Relaxed structures: Pm-3m FeCo(110) on R-3m LiPb(01-12)

3 cells of FeCo(110) on 2 of LiPb(01-12), with [1-11] along [2-1-10]; the film is strained by +1.7% and +1.5% in the plane and −1.8% along its normal. The learned potential PET-MAD placed the film on the substrate, for up to three pairs of terminations. DFT then relaxed up to 6 Å on each side of the interface, with the rest of the substrate held and the rest of the film rigid, and the same atoms of each slab alone.

The interface (18 Co, 18 Fe, 10 Li and 10 Pb atoms), relaxed in r2SCAN+rVV10:
56
Lattice="0 4.9729 0 -7.0423 0 0 0 0 35.84" pbc="T T F"
Li -7.026 0.011 6.887
Li -3.505 0.011 6.887
Pb -5.269 2.499 6.889
Pb -1.748 2.499 6.889
Pb -5.265 0.014 9.333
Pb -1.744 0.014 9.333
Li -7.023 2.501 9.418
Li -3.502 2.501 9.418
Li -7.023 0 11.861
Li -3.502 0 11.861
Pb -5.263 2.486 11.861
Pb -1.742 2.486 11.861
Pb -5.254 0.006 14.371
Li -7.023 2.491 14.427
Li -3.503 2.486 14.381
Pb -1.752 4.972 14.37
Li -7.024 0.01 16.884
Li -3.5 0.006 16.878
Pb -1.791 2.432 16.882
Pb -5.216 2.556 16.883
Fe -3.52 2.485 19.202
Fe -1.192 0.825 19.252
Co -5.896 1.618 19.344
Co -1.152 3.357 19.348
Fe -5.857 4.148 19.256
Co -3.525 0 19.407
Co -0.003 0 21.249
Fe -4.704 0.829 21.243
Co -2.351 1.667 21.245
Fe -0.003 2.486 21.236
Co -4.697 3.305 21.245
Fe -2.346 4.145 21.244
Fe -1.18 0.829 23.225
Co -5.875 1.657 23.238
Fe -3.525 2.486 23.225
Co -1.175 3.315 23.238
Fe -5.87 4.142 23.225
Co -3.525 4.972 23.237
Fe -4.699 0.828 25.209
Co -2.351 1.657 25.209
Fe -0.004 2.486 25.209
Co -4.699 3.315 25.209
Fe -2.351 4.143 25.209
Co -0.004 4.972 25.209
Fe -1.177 0.828 27.174
Co -5.872 1.657 27.174
Fe -3.525 2.486 27.174
Co -1.177 3.315 27.174
Fe -5.872 4.143 27.174
Co -3.525 4.972 27.174
Fe -4.699 0.828 29.138
Co -2.351 1.657 29.138
Fe -0.004 2.486 29.138
Co -4.699 3.315 29.138
Fe -2.351 4.143 29.138
Co -0.004 4.972 29.138

The strained slab of Pm-3m FeCo(110) alone (18 Co and 18 Fe atoms), relaxed in r2SCAN+rVV10:
36
Lattice="0 4.9729 0 -7.0423 0 0 0 0 23.04" pbc="T T F"
Co -3.523 0.011 6.639
Fe -1.175 0.842 6.582
Co -5.869 1.67 6.639
Fe -3.522 2.498 6.58
Co -1.175 3.328 6.639
Fe -5.869 4.157 6.581
Co -0.003 0.009 8.548
Fe -4.698 0.837 8.522
Co -2.351 1.668 8.548
Fe -0.003 2.495 8.522
Co -4.697 3.323 8.548
Fe -2.35 4.154 8.521
Co -3.521 0.012 10.527
Fe -1.174 0.843 10.523
Co -5.869 1.671 10.527
Fe -3.522 2.498 10.524
Co -1.174 3.33 10.527
Fe -5.869 4.157 10.523
Co -0.002 0.011 12.502
Fe -4.696 0.84 12.502
Co -2.349 1.669 12.502
Fe -0.002 2.497 12.502
Co -4.696 3.326 12.502
Fe -2.349 4.155 12.502
Co -3.523 0.011 14.467
Fe -1.175 0.84 14.467
Co -5.87 1.669 14.467
Fe -3.523 2.497 14.467
Co -1.175 3.326 14.467
Fe -5.87 4.155 14.467
Co -0.002 0.011 16.431
Fe -4.696 0.84 16.431
Co -2.349 1.669 16.431
Fe -0.002 2.497 16.431
Co -4.696 3.326 16.431
Fe -2.349 4.155 16.431
